Relaxed structures from a DFT study of Sb on Sn's site in free-standing monolayer SnO

They can include metastable forms and reference structures, such as a clean host or a free molecule. Learned potentials proposed many of the starting structures, and made any amorphous part.

A slab (O50SbSn49, charge -1), relaxed in r2SCAN+rVV10:
100
Lattice="18.7767 0 0 0 18.7767 0 0 0 18" pbc="T T F"
Sn 16.649 16.64 7.449
Sn 16.899 1.799 7.64
Sn 13.313 1.988 7.712
Sn 13.285 5.789 7.725
Sn 9.204 9.211 7.732
Sn 12.947 12.949 7.732
Sn 16.868 13.078 7.732
Sn 1.996 13.304 7.717
Sn 5.784 13.295 7.73
Sn 1.803 16.904 7.652
Sn 13.096 16.864 7.733
Sn 1.686 1.691 7.845
Sn 5.596 1.843 7.821
Sn 9.547 2.011 7.776
Sn 5.434 5.423 7.818
Sn 1.845 5.6 7.815
Sn 9.346 5.569 7.751
Sn 17.075 5.796 7.798
Sn 5.582 9.344 7.752
Sn 13.099 9.347 7.755
Sn 2.023 9.541 7.775
Sn 17.048 9.521 7.8
Sn 9.34 13.115 7.755
Sn 5.779 17.085 7.803
Sn 9.524 17.052 7.799
O 18.604 16.444 8.228
O 16.44 18.602 8.213
O 13.254 0.076 8.8
O 7.607 1.977 8.833
O 11.333 5.715 8.782
O 1.989 7.606 8.835
O 11.09 9.225 8.816
O 15.08 9.458 8.825
O 9.214 11.106 8.808
O 5.721 11.336 8.777
O 14.843 12.94 8.78
O 0.084 13.24 8.803
O 12.952 14.838 8.788
O 9.455 15.094 8.833
O 3.57 1.691 8.9
O 15.157 2.017 8.905
O 11.479 2.059 8.919
O 1.684 3.578 8.897
O 13.328 3.948 8.858
O 17.013 3.924 8.859
O 7.355 5.454 8.857
O 15.184 5.852 8.898
O 5.469 7.345 8.854
O 2.071 11.468 8.923
O 3.95 13.326 8.873
O 2.017 15.15 8.908
O 5.838 15.198 8.905
O 3.904 17.022 8.87
O 9.595 0.198 8.966
O 9.483 3.831 9.05
O 9.223 7.343 8.986
O 13.188 7.596 9.034
O 17.092 7.713 9.013
O 7.348 9.225 8.999
O 3.848 9.476 9.049
O 0.204 9.588 8.956
O 12.964 11.092 9.021
O 11.084 12.976 9.018
O 7.588 13.207 9.037
O 16.685 14.818 8.955
O 14.833 16.679 8.963
O 7.704 17.1 9.001
O 5.747 0.13 9.105
O 18.517 1.702 9.136
O 5.469 3.576 9.104
O 3.582 5.465 9.095
O 0.128 5.76 9.091
O 16.974 11.337 9.06
O 11.349 16.972 9.052
O 1.691 18.531 9.141
Sn 18.674 15.18 9.896
Sn 15.194 18.67 9.897
Sn 15.178 3.872 10.039
Sn 14.845 14.834 10.045
Sn 3.867 15.181 10.049
Sn 11.484 0.142 10.1
Sn 7.679 0.169 10.145
Sn 7.501 3.711 10.128
Sn 11.449 3.898 10.069
Sn 7.344 7.337 10.09
Sn 3.724 7.494 10.125
Sn 11.214 7.462 10.073
Sn 15.13 7.646 10.11
Sn 0.172 7.681 10.143
Sn 11.07 11.082 10.085
Sn 7.462 11.225 10.073
Sn 14.968 11.233 10.088
Sn 3.908 11.44 10.073
Sn 0.149 11.47 10.101
Sn 11.237 14.975 10.088
Sn 7.639 15.145 10.111
Sn 3.546 3.551 10.178
Sn 18.713 3.747 10.176
Sn 3.734 18.724 10.185
Sb 0.238 0.255 10.551

A slab (O50SbSn49, charge -1), relaxed in r2SCAN+rVV10:
100
Lattice="18.7767 0 0 0 18.7767 0 0 0 18" pbc="T T F"
Sn 2.015 16.625 7.45
Sn 2.079 13.073 7.844
Sn 17.012 16.812 7.812
Sn 1.833 1.382 7.861
Sn 5.647 9.162 7.938
Sn 1.823 9.256 7.9
Sn 17.077 13.277 7.918
Sn 13.19 1.737 8.01
Sn 9.456 1.895 8.013
Sn 5.571 1.99 7.993
Sn 1.616 5.475 8.004
Sn 5.536 5.486 7.989
Sn 9.559 5.613 8.002
Sn 13.238 5.679 8.028
Sn 16.662 5.789 8.03
Sn 9.451 9.274 7.977
Sn 16.853 9.532 7.973
Sn 13.158 9.607 7.991
Sn 5.75 12.939 7.959
Sn 9.251 13.096 7.997
Sn 13.059 13.235 7.979
Sn 13.072 16.843 7.984
Sn 9.239 16.93 8.016
Sn 16.946 1.974 8.199
Sn 5.565 16.914 8.214
O 2.885 18.29 8.321
O 0.285 16.791 8.66
O 3.555 2.076 8.901
O 15.088 13.28 8.947
O 2.369 15.091 8.904
O 7.595 5.584 9.002
O 13.225 7.712 9.042
O 3.729 9.229 9.037
O 1.882 11.154 9
O 3.865 12.862 9.018
O 15.046 16.812 8.985
O 7.619 1.99 9.143
O 13.242 3.644 9.074
O 16.684 3.932 9.139
O 3.572 5.477 9.088
O 18.506 5.814 9.1
O 1.775 7.444 9.14
O 7.546 9.126 9.078
O 18.714 9.394 9.107
O 5.721 11.011 9.122
O 9.33 11.133 9.098
O 17.045 11.474 9.113
O 11.084 13.176 9.134
O 0.286 13.293 9.068
O 5.703 14.799 9.064
O 9.204 15.032 9.13
O 11.147 16.852 9.13
O 17.075 18.533 9.073
O 9.362 0.018 9.181
O 15.07 1.685 9.166
O 11.332 1.801 9.21
O 9.577 3.802 9.188
O 5.564 7.311 9.184
O 9.553 7.437 9.231
O 16.681 7.685 9.166
O 11.321 9.47 9.182
O 15.018 9.709 9.167
O 13.06 15.006 9.236
O 17.069 15.083 9.175
O 13.137 18.633 9.233
O 5.599 0.286 9.273
O 1.436 3.779 9.331
O 5.622 3.755 9.288
O 11.496 5.655 9.254
O 13.097 11.491 9.261
O 7.519 12.977 9.322
O 7.42 16.987 9.283
O 14.866 5.737 9.45
O 4.488 16.811 10.002
Sb 0.105 0.144 10.055
O 17.912 1.957 10.101
Sn 0.318 15.196 10.123
Sn 3.773 11.075 10.219
Sn 0.123 11.347 10.24
Sn 15.102 15.051 10.245
Sn 3.699 18.72 10.239
Sn 3.433 3.665 10.29
Sn 11.401 3.717 10.345
Sn 7.554 3.793 10.315
Sn 7.534 7.345 10.289
Sn 3.642 7.359 10.273
Sn 11.406 7.569 10.347
Sn 18.665 7.586 10.306
Sn 7.523 11.039 10.331
Sn 11.184 11.323 10.339
Sn 15.081 11.526 10.29
Sn 11.123 15.023 10.323
Sn 15.126 18.608 10.287
Sn 7.482 0.133 10.379
Sn 14.955 3.745 10.399
Sn 14.932 7.731 10.388
Sn 3.929 14.824 10.381
Sn 7.435 14.959 10.372
Sn 11.236 18.708 10.356
Sn 18.491 3.975 10.55

A slab (O50SbSn49, charge -1), relaxed in r2SCAN+rVV10:
100
Lattice="18.7767 0 0 0 18.7767 0 0 0 18" pbc="T T F"
Sn 1.951 16.715 7.63
Sn 16.824 16.715 7.632
Sn 1.855 5.737 7.725
Sn 16.925 5.736 7.723
Sn 1.996 13.17 7.724
Sn 16.78 13.17 7.724
Sn 1.78 1.7 7.763
Sn 16.998 1.7 7.763
Sn 9.388 9.196 7.836
Sn 5.725 9.315 7.796
Sn 13.051 9.314 7.794
Sn 1.902 9.572 7.763
Sn 16.877 9.571 7.76
Sn 9.387 5.443 7.899
Sn 5.466 5.564 7.856
Sn 13.31 5.563 7.853
Sn 5.836 13.173 7.852
Sn 9.39 13.194 7.904
Sn 12.942 13.172 7.853
Sn 5.471 1.822 7.961
Sn 13.306 1.824 7.961
Sn 9.388 2.008 7.964
Sn 5.746 17.052 7.981
Sn 9.391 17.101 8.03
Sn 13.032 17.053 7.984
O -0.001 16.094 8.055
O -0.001 12.968 8.488
O 1.872 3.767 8.717
O 16.907 3.768 8.717
O 0.001 1.951 8.823
O 7.358 5.468 8.943
O 11.417 5.468 8.94
O 0.001 5.727 8.893
O 1.834 7.688 8.883
O 16.945 7.688 8.88
O 3.829 9.44 8.882
O 14.949 9.438 8.878
O 0.001 9.625 8.909
O 5.843 11.18 8.924
O 9.389 11.162 8.874
O 12.935 11.178 8.922
O 7.419 2.01 9.016
O 11.357 2.012 9.015
O 15.173 5.718 9.049
O 5.6 7.457 9.003
O 13.176 7.456 9.001
O 2.042 11.396 9.017
O 16.735 11.395 9.015
O 4.049 13.141 9.008
O 14.728 13.139 9.01
O 2.103 14.969 8.97
O 16.672 14.969 8.972
O 5.829 15.108 8.983
O 12.949 15.108 8.984
O 1.573 18.391 9.006
O 17.204 18.391 9.007
O 3.465 1.675 9.102
O 15.313 1.677 9.103
O 5.333 3.682 9.069
O 13.444 3.684 9.068
O 3.605 5.718 9.054
O 9.387 7.225 9.063
O 7.599 9.194 9.053
O 11.178 9.193 9.05
O 9.39 15.142 9.057
O 3.89 16.931 9.05
O 14.886 16.932 9.055
O 9.389 0.251 9.19
O 7.622 13.15 9.175
O 11.157 13.148 9.176
O 5.603 0.124 9.307
O 13.175 0.128 9.308
O 9.388 3.778 9.319
O 7.579 17.099 9.266
O 11.201 17.1 9.27
Sn 0.001 3.742 9.964
Sn 0 11.503 10.04
Sn -0.001 15.164 10.007
Sn 15.293 3.732 10.15
Sn 3.686 7.611 10.124
Sn 15.092 7.61 10.12
Sn 0 7.677 10.056
Sn 3.908 11.289 10.122
Sn 14.869 11.286 10.121
Sn 3.485 3.731 10.151
Sn 7.469 7.345 10.181
Sn 11.308 7.344 10.179
Sn 7.602 11.159 10.172
Sn 11.176 11.157 10.171
Sn 3.887 15.013 10.16
Sn 14.889 15.012 10.162
Sn 7.358 3.76 10.259
Sn 11.418 3.762 10.258
Sn 7.567 15.086 10.286
Sn 11.212 15.085 10.288
Sb 0.001 18.273 10.346
Sn 3.594 18.658 10.275
Sn 15.182 18.661 10.278
Sn 7.503 0.2 10.369
Sn 11.274 0.202 10.37

A slab (O50SbSn49, charge -1, net moment 2 μB), relaxed in r2SCAN+rVV10:
100
Lattice="18.7767 0 0 0 18.7767 0 0 0 18" pbc="T T F"
Sn 16.828 2.019 7.431
Sn 16.82 16.794 7.43
Sn 9.524 1.815 7.649
Sn 13.27 1.947 7.584
Sn 9.316 5.531 7.626
Sn 2.001 5.58 7.606
Sn 13.051 5.793 7.586
Sn 16.936 5.801 7.6
Sn 2.059 9.395 7.602
Sn 5.684 9.408 7.605
Sn 9.187 9.394 7.599
Sn 13.003 9.369 7.623
Sn 16.999 9.372 7.636
Sn 13.077 12.969 7.584
Sn 16.912 12.957 7.598
Sn 1.956 13.197 7.604
Sn 9.361 13.248 7.623
Sn 5.631 13.363 7.648
Sn 9.549 16.947 7.648
Sn 13.285 16.86 7.58
Sn 5.591 1.723 7.711
Sn 1.712 1.783 7.689
Sn 5.632 5.429 7.652
Sn 1.689 16.984 7.692
Sn 5.59 17.01 7.713
O 16.526 0.021 8.075
O 18.583 2.095 8.62
O 15.007 9.363 8.648
O 13.174 14.87 8.645
O 18.557 16.707 8.638
O 13.356 0.022 8.701
O 7.602 1.764 8.748
O 13.14 3.918 8.678
O 0.147 5.708 8.706
O 14.94 5.884 8.656
O 5.683 7.401 8.651
O 9.184 7.446 8.701
O 2.089 7.511 8.743
O 0.191 9.38 8.741
O 10.996 9.379 8.746
O 9.216 11.343 8.707
O 5.683 11.417 8.668
O 14.939 12.871 8.688
O 0.1 13.055 8.714
O 7.619 16.973 8.733
O 3.66 1.694 8.844
O 11.449 1.881 8.805
O 15.081 2.1 8.805
O 1.918 3.685 8.756
O 9.459 3.656 8.834
O 16.84 4.088 8.828
O 7.468 5.422 8.848
O 11.166 5.689 8.794
O 3.935 9.408 8.848
O 2.06 11.276 8.75
O 11.218 13.081 8.801
O 3.797 13.278 8.85
O 7.499 13.368 8.813
O 16.813 14.706 8.782
O 1.863 15.082 8.766
O 9.509 15.111 8.841
O 15.084 16.721 8.818
O 11.481 16.907 8.81
O 3.64 17.045 8.833
O 5.601 3.529 8.891
O 3.829 5.511 8.883
O 12.978 7.629 8.901
O 17 7.581 8.903
O 7.412 9.409 8.934
O 12.992 11.108 8.888
O 16.983 11.16 8.897
O 5.6 15.226 8.925
O 9.592 18.766 8.876
O 5.673 18.748 9.035
O 1.602 18.771 9.1
Sn 15.277 0.02 9.753
Sn 11.348 3.781 9.946
Sn 18.722 3.792 9.896
Sn 15.005 3.957 9.91
Sn 0.173 7.517 9.938
Sn 3.881 7.464 9.949
Sn 14.988 7.596 9.944
Sn 14.985 11.142 9.948
Sn 0.15 11.245 9.942
Sn 3.866 11.341 9.948
Sn 15.006 14.838 9.902
Sn 11.393 14.998 9.942
Sn 18.678 14.985 9.892
Sn 11.53 0.006 9.965
Sn 3.698 3.609 10.012
Sn 7.542 3.583 9.998
Sn 7.43 7.42 9.954
Sn 11.071 7.538 9.956
Sn 11.096 11.226 9.956
Sn 7.447 11.386 9.951
Sn 3.668 15.149 10.011
Sn 7.567 15.176 9.996
Sn 7.656 18.756 10.014
Sn 3.712 18.757 10.131
Sb 0.184 18.774 10.57

A slab (O50SbSn49, charge -1), relaxed in HSE06:
100
Lattice="18.8887 0 0 0 18.8887 0 0 0 18" pbc="T T F"
Sn 2.052 16.671 7.45
Sn 1.891 1.286 7.776
Sn 17.139 16.908 7.822
Sn 1.834 9.298 7.942
Sn 2.108 13.134 7.874
Sn 17.184 13.354 7.929
Sn 13.265 1.743 8.02
Sn 9.535 1.896 8.008
Sn 5.585 2.004 7.97
Sn 5.579 5.538 7.987
Sn 9.622 5.657 7.988
Sn 13.317 5.723 8.023
Sn 16.737 5.851 8.028
Sn 5.687 9.218 7.967
Sn 9.514 9.344 7.973
Sn 16.953 9.602 7.983
Sn 13.23 9.689 7.98
Sn 5.786 12.997 7.994
Sn 9.291 13.183 8.011
Sn 13.141 13.323 7.977
Sn 13.158 16.941 7.996
Sn 9.305 17.022 8.026
Sn 1.623 5.56 8.052
Sn 17.03 2.006 8.186
Sn 5.62 17.002 8.227
O 2.907 18.359 8.321
O 0.306 16.818 8.615
O 3.539 2.138 8.809
O 15.187 13.356 8.939
O 2.426 15.167 8.913
O 7.661 5.637 8.987
O 13.304 7.779 9.007
O 1.886 11.209 9.018
O 3.898 12.905 9.037
O 15.136 16.917 8.998
O 15.168 1.665 9.142
O 7.708 1.987 9.128
O 13.328 3.659 9.068
O 16.748 3.962 9.105
O 3.637 5.525 9.097
O 18.564 5.884 9.096
O 7.615 9.18 9.073
O 3.748 9.276 9.061
O 18.819 9.436 9.125
O 15.096 9.806 9.141
O 9.386 11.21 9.088
O 17.165 11.548 9.115
O 11.14 13.27 9.114
O 0.304 13.377 9.08
O 5.741 14.883 9.071
O 9.245 15.124 9.149
O 11.223 16.93 9.131
O 17.215 18.63 9.083
O 9.443 0 9.167
O 11.4 1.813 9.223
O 5.702 3.769 9.22
O 9.65 3.838 9.155
O 11.583 5.696 9.236
O 5.618 7.371 9.196
O 1.781 7.478 9.2
O 9.637 7.49 9.206
O 16.743 7.758 9.165
O 11.394 9.549 9.173
O 5.765 11.056 9.162
O 13.149 15.087 9.231
O 17.167 15.167 9.178
O 13.206 18.74 9.234
O 5.623 0.325 9.282
O 13.165 11.586 9.256
O 7.56 13.049 9.349
O 7.465 17.104 9.274
O 1.447 3.947 9.429
O 14.936 5.788 9.455
Sb 0.114 0.199 10.016
O 18.065 2.007 10.048
O 4.542 16.918 10.017
Sn 0.314 15.281 10.111
Sn 3.8 11.126 10.236
Sn 0.122 11.415 10.243
Sn 15.196 15.14 10.233
Sn 3.745 18.814 10.231
Sn 3.437 3.681 10.255
Sn 11.466 3.749 10.322
Sn 7.609 3.809 10.269
Sn 3.691 7.395 10.289
Sn 7.604 7.391 10.271
Sn 11.481 7.625 10.315
Sn 18.742 7.639 10.317
Sn 7.588 11.096 10.335
Sn 11.25 11.406 10.318
Sn 15.159 11.607 10.273
Sn 11.199 15.106 10.313
Sn 15.213 18.717 10.272
Sn 11.303 18.812 10.347
Sn 7.539 0.151 10.355
Sn 15.031 3.798 10.381
Sn 14.994 7.8 10.366
Sn 3.972 14.929 10.387
Sn 7.483 15.045 10.375
Sn 18.559 4.041 10.55

A slab (O50SbSn49, charge -1), relaxed in HSE06:
100
Lattice="18.8887 0 0 0 18.8887 0 0 0 18" pbc="T T F"
Sn 16.724 16.724 7.445
Sn 16.979 1.75 7.65
Sn 1.759 16.981 7.647
Sn 9.584 2.011 7.741
Sn 13.369 1.983 7.69
Sn 9.383 5.586 7.722
Sn 13.346 5.8 7.699
Sn 9.233 9.235 7.702
Sn 5.591 9.379 7.723
Sn 13.153 9.372 7.721
Sn 2.016 9.58 7.741
Sn 12.992 12.991 7.696
Sn 16.934 13.133 7.701
Sn 9.369 13.156 7.721
Sn 5.799 13.347 7.699
Sn 1.989 13.366 7.691
Sn 13.137 16.93 7.703
Sn 1.684 1.683 7.818
Sn 5.619 1.838 7.781
Sn 5.442 5.437 7.784
Sn 1.838 5.618 7.781
Sn 17.158 5.797 7.773
Sn 17.127 9.552 7.761
Sn 9.555 17.126 7.761
Sn 5.792 17.16 7.772
O 18.677 16.511 8.225
O 16.506 18.673 8.23
O 11.382 5.731 8.747
O 5.734 11.381 8.744
O 14.892 12.983 8.736
O 12.986 14.889 8.739
O 13.296 0.054 8.76
O 3.575 1.679 8.85
O 7.639 1.978 8.791
O 17.096 3.937 8.847
O 13.388 3.955 8.826
O 7.37 5.466 8.814
O 5.473 7.364 8.814
O 1.983 7.637 8.792
O 11.129 9.245 8.771
O 15.152 9.489 8.779
O 9.242 11.134 8.77
O 0.06 13.295 8.76
O 3.958 13.385 8.832
O 9.488 15.154 8.782
O 3.932 17.098 8.848
O 9.631 0.182 8.907
O 15.221 2.008 8.88
O 11.525 2.059 8.882
O 1.676 3.574 8.851
O 15.255 5.871 8.858
O 0.185 9.629 8.906
O 2.064 11.52 8.883
O 16.745 14.865 8.931
O 2.012 15.22 8.875
O 5.866 15.259 8.858
O 14.87 16.74 8.934
O 5.774 0.117 9.049
O 9.521 3.842 9.006
O 0.118 5.775 9.048
O 9.251 7.359 8.951
O 13.248 7.621 8.994
O 17.18 7.737 8.965
O 7.362 9.25 8.957
O 3.849 9.516 9.006
O 13.012 11.119 8.976
O 17.05 11.384 9.006
O 11.118 13.013 8.974
O 7.617 13.253 8.994
O 11.387 17.047 9.007
O 7.736 17.18 8.96
O 18.617 1.688 9.125
O 5.479 3.576 9.054
O 3.578 5.476 9.051
O 1.692 18.62 9.122
Sn 18.746 15.216 9.863
Sn 15.213 18.743 9.87
Sn 11.514 0.12 10.044
Sn 11.493 3.903 10.022
Sn 15.249 3.874 10
Sn 7.361 7.356 10.04
Sn 11.262 7.484 10.024
Sn 11.111 11.113 10.033
Sn 7.484 11.264 10.024
Sn 15.031 11.27 10.03
Sn 0.123 11.511 10.043
Sn 3.908 11.488 10.023
Sn 14.893 14.886 9.998
Sn 11.271 15.03 10.031
Sn 3.874 15.25 10.001
Sn 7.705 0.149 10.085
Sn 3.549 3.55 10.122
Sn 7.523 3.717 10.073
Sn 18.817 3.748 10.132
Sn 3.722 7.519 10.073
Sn 0.152 7.705 10.086
Sn 15.203 7.67 10.056
Sn 7.667 15.207 10.055
Sn 3.75 18.82 10.132
Sb 0.288 0.283 10.555

A slab (O50SbSn49, charge -1, net moment 2 μB), relaxed in HSE06:
100
Lattice="18.8887 0 0 0 18.8887 0 0 0 18" pbc="T T F"
Sn 16.908 1.995 7.393
Sn 16.897 16.899 7.393
Sn 13.342 1.957 7.544
Sn 13.114 5.838 7.543
Sn 13.119 13.04 7.544
Sn 13.345 16.95 7.543
Sn 9.574 1.833 7.611
Sn 5.648 5.457 7.615
Sn 2.002 5.619 7.567
Sn 9.367 5.557 7.587
Sn 17.012 5.844 7.568
Sn 9.216 9.442 7.561
Sn 13.055 9.429 7.584
Sn 17.09 9.436 7.596
Sn 2.064 9.452 7.567
Sn 5.714 9.455 7.57
Sn 16.991 13.031 7.564
Sn 1.979 13.272 7.569
Sn 9.394 13.329 7.588
Sn 5.658 13.439 7.616
Sn 9.589 17.052 7.612
Sn 5.606 1.74 7.681
Sn 1.702 1.793 7.666
Sn 1.685 17.083 7.671
Sn 5.61 17.123 7.684
O 16.614 0.007 8.05
O 18.672 2.151 8.551
O 13.211 3.943 8.609
O 14.997 5.942 8.61
O 5.711 7.431 8.61
O 15.084 9.429 8.594
O 5.718 11.479 8.621
O 14.987 12.933 8.627
O 13.221 14.951 8.591
O 18.653 16.741 8.557
O 13.43 0.014 8.656
O 7.641 1.789 8.701
O 1.93 3.703 8.69
O 0.146 5.745 8.659
O 11.231 5.728 8.747
O 9.22 7.473 8.651
O 2.088 7.567 8.703
O 0.18 9.444 8.692
O 11.022 9.432 8.698
O 2.075 11.337 8.711
O 9.24 11.412 8.651
O 0.112 13.136 8.655
O 1.897 15.174 8.711
O 7.656 17.083 8.698
O 9.639 -0.001 8.823
O 3.665 1.693 8.812
O 11.519 1.889 8.754
O 15.165 2.113 8.763
O 9.523 3.677 8.794
O 16.914 4.157 8.813
O 7.501 5.432 8.785
O 3.834 5.551 8.835
O 17.091 7.632 8.846
O 3.96 9.459 8.796
O 13.034 11.162 8.846
O 17.075 11.238 8.845
O 11.255 13.152 8.761
O 3.825 13.347 8.816
O 7.528 13.458 8.774
O 16.889 14.741 8.78
O 9.553 15.208 8.794
O 15.157 16.798 8.772
O 11.535 17.012 8.762
O 3.662 17.165 8.807
O 5.608 3.548 8.851
O 13.032 7.697 8.855
O 7.446 9.452 8.897
O 5.62 15.326 8.873
O 5.706 18.873 8.997
O 1.579 18.877 9.102
Sn 15.337 0.008 9.704
Sn 18.809 3.83 9.83
Sn 15.066 14.911 9.849
Sn 18.779 15.052 9.829
Sn 11.585 0.007 9.905
Sn 7.577 3.606 9.94
Sn 11.418 3.804 9.883
Sn 15.073 3.985 9.854
Sn 3.893 7.507 9.894
Sn 7.465 7.451 9.896
Sn 0.16 7.567 9.878
Sn 11.12 7.584 9.899
Sn 15.056 7.655 9.882
Sn 15.05 11.209 9.884
Sn 0.144 11.317 9.879
Sn 11.131 11.287 9.9
Sn 3.889 11.401 9.894
Sn 7.479 11.447 9.896
Sn 11.439 15.087 9.885
Sn 7.597 15.273 9.942
Sn 3.698 3.633 9.955
Sn 3.689 15.243 9.959
Sn 7.697 18.88 9.959
Sn 3.745 18.874 10.091
Sb 0.235 18.88 10.607

A slab (O50SbSn49, charge -2, net moment 1 μB), relaxed in r2SCAN+rVV10:
100
Lattice="18.7767 0 0 0 18.7767 0 0 0 18" pbc="T T F"
Sn 2.017 16.718 7.302
Sn 1.854 9.276 7.745
Sn 2.075 13.175 7.67
Sn 16.883 16.814 7.696
Sn 5.609 9.142 7.807
Sn 9.376 9.249 7.84
Sn 13.162 9.618 7.829
Sn 16.919 9.563 7.781
Sn 5.759 12.965 7.772
Sn 17.067 13.326 7.792
Sn 13.244 1.794 7.87
Sn 9.513 1.916 7.874
Sn 5.579 2.018 7.916
Sn 1.656 5.446 7.913
Sn 5.528 5.466 7.918
Sn 9.537 5.672 7.87
Sn 13.241 5.73 7.855
Sn 16.699 5.738 7.862
Sn 9.234 13.034 7.859
Sn 13.017 13.137 7.868
Sn 13.045 16.745 7.885
Sn 9.326 16.923 7.879
Sn 1.76 1.405 8.108
Sn 5.599 16.959 8.076
Sn 16.962 1.764 8.189
O 0.18 16.6 8.281
O 2.832 18.299 8.384
O 2.431 15.162 8.714
O 3.613 2.136 8.84
O 1.904 11.214 8.796
O 3.88 12.916 8.817
O 15.056 13.206 8.789
O 13.222 3.75 8.899
O 7.592 5.612 8.902
O 18.536 5.829 8.942
O 16.739 7.708 8.948
O 13.245 7.77 8.912
O 3.719 9.255 8.93
O 18.774 9.419 8.937
O 15.078 9.728 8.935
O 5.699 11.037 8.924
O 0.312 13.362 8.928
O 5.74 14.83 8.864
O 9.226 14.999 8.946
O 16.724 18.505 8.892
O 9.454 0.023 9.025
O 7.7 1.986 9.035
O 9.601 3.851 9.015
O 3.595 5.451 9.04
O 1.81 7.438 8.975
O 7.465 9.104 8.961
O 11.278 9.455 8.965
O 9.247 11.066 8.98
O 17.103 11.496 8.95
O 11.011 13.049 9.032
O 14.859 16.649 8.994
O 13.132 18.649 8.981
O 11.375 1.861 9.073
O 16.715 3.954 9.051
O 11.484 5.743 9.077
O 5.522 7.304 9.081
O 9.505 7.469 9.143
O 12.957 14.836 9.139
O 16.981 15.052 9.121
O 11.18 16.808 9.088
O 7.488 17.009 9.095
O 5.652 0.307 9.175
O 15.007 1.798 9.154
O 5.695 3.754 9.22
O 14.897 5.789 9.225
O 13.081 11.414 9.182
O 7.506 12.976 9.176
O 1.449 3.832 9.319
Sn 0.27 15.304 9.922
O 4.608 16.816 9.909
Sn 3.763 11.14 10.037
O 17.888 1.987 10.092
Sn 18.678 7.611 10.124
Sn 0.167 11.407 10.065
Sn 15.118 11.481 10.132
Sn 7.567 0.133 10.232
Sn 7.62 3.798 10.199
Sn 11.428 3.783 10.179
Sn 14.959 3.768 10.249
Sn 3.625 7.371 10.168
Sn 7.499 7.352 10.19
Sn 11.409 7.61 10.193
Sn 14.997 7.746 10.183
Sn 7.455 11.037 10.187
Sn 11.138 11.237 10.211
Sn 3.944 14.844 10.193
Sn 11.086 14.932 10.216
Sn 15.032 14.93 10.175
Sn 7.449 14.969 10.189
Sn 15.061 18.564 10.174
Sn 3.798 18.697 10.215
Sn 11.312 18.737 10.204
Sn 3.421 3.67 10.269
Sn 18.43 4.057 10.457
Sb 0.556 0.683 10.698

A slab (O50SbSn49, charge -2, net moment 1 μB), relaxed in r2SCAN+rVV10:
100
Lattice="18.7767 0 0 0 18.7767 0 0 0 18" pbc="T T F"
Sn 2.038 1.819 7.424
Sn 2.034 16.945 7.424
Sn 16.836 1.778 7.454
Sn 16.832 16.985 7.455
Sn 5.842 1.924 7.617
Sn 5.841 16.84 7.617
Sn 13.005 1.932 7.697
Sn 9.399 2.027 7.693
Sn 1.804 5.43 7.688
Sn 5.586 5.766 7.653
Sn 9.425 5.866 7.723
Sn 5.424 9.383 7.712
Sn 9.427 12.898 7.724
Sn 5.585 12.998 7.651
Sn 1.8 13.335 7.688
Sn 9.4 16.736 7.693
Sn 13.006 16.832 7.699
Sn 16.879 5.433 7.767
Sn 13.29 5.679 7.842
Sn 1.673 9.383 7.764
Sn 9.467 9.383 7.758
Sn 13.385 9.382 7.846
Sn 17.051 9.382 7.824
Sn 13.292 13.086 7.845
Sn 16.878 13.332 7.771
O 0.028 2.182 8.031
O 0.026 16.582 8.031
O 12.442 18.771 8.287
O 2.151 18.77 8.525
O 9.342 18.77 8.64
O 17.074 18.771 8.588
O 5.756 3.9 8.729
O 7.418 9.383 8.709
O 5.755 14.862 8.728
O 5.896 18.771 8.681
O 4.049 1.893 8.756
O 16.664 3.431 8.812
O 2.035 3.568 8.846
O 9.352 4.036 8.832
O 3.715 5.613 8.81
O 7.469 5.906 8.793
O 1.706 7.34 8.785
O 1.704 11.424 8.785
O 7.471 12.858 8.79
O 3.712 13.151 8.808
O 9.353 14.728 8.833
O 2.035 15.198 8.846
O 16.663 15.335 8.817
O 4.051 16.871 8.759
O 18.714 5.296 8.928
O 11.324 5.817 8.874
O 17.045 7.4 8.852
O 5.446 7.611 8.942
O 3.456 9.383 8.93
O 11.444 9.382 8.875
O 5.446 11.156 8.942
O 17.045 11.362 8.852
O 11.326 12.948 8.876
O 18.713 13.469 8.932
O 7.626 2.016 8.96
O 11.141 2.099 8.966
O 13.133 3.885 9.021
O 15.273 9.381 9.039
O 13.134 14.88 9.024
O 7.624 16.747 8.958
O 11.141 16.666 8.967
O 14.608 1.623 9.068
O 15.153 5.583 9.058
O 13.352 7.543 9.057
O 9.431 7.661 9.056
O 9.432 11.104 9.057
O 13.353 11.221 9.058
O 15.154 13.181 9.063
O 14.607 17.143 9.072
O 0.024 9.381 9.18
Sn 0.007 3.296 9.801
Sn 0.005 15.469 9.803
Sn 3.827 18.77 9.826
Sn 3.87 15.077 9.95
Sn 11.144 18.771 9.924
Sn 3.87 3.687 9.95
Sn 7.521 3.948 9.994
Sn 3.567 7.446 10.025
Sn 7.423 7.635 10.04
Sn 7.423 11.131 10.04
Sn 3.566 11.32 10.024
Sn 7.52 14.815 9.993
Sn 7.601 18.77 9.972
Sn 14.977 3.519 10.128
Sn 11.223 3.925 10.086
Sn 0.006 7.306 10.098
Sn 11.378 7.583 10.13
Sn 11.379 11.182 10.131
Sn 0.005 11.457 10.099
Sn 11.223 14.84 10.087
Sn 14.975 15.247 10.133
Sn 15.234 7.449 10.168
Sn 15.235 11.312 10.169
Sn 14.486 18.773 10.451
Sb 17.454 18.772 10.576
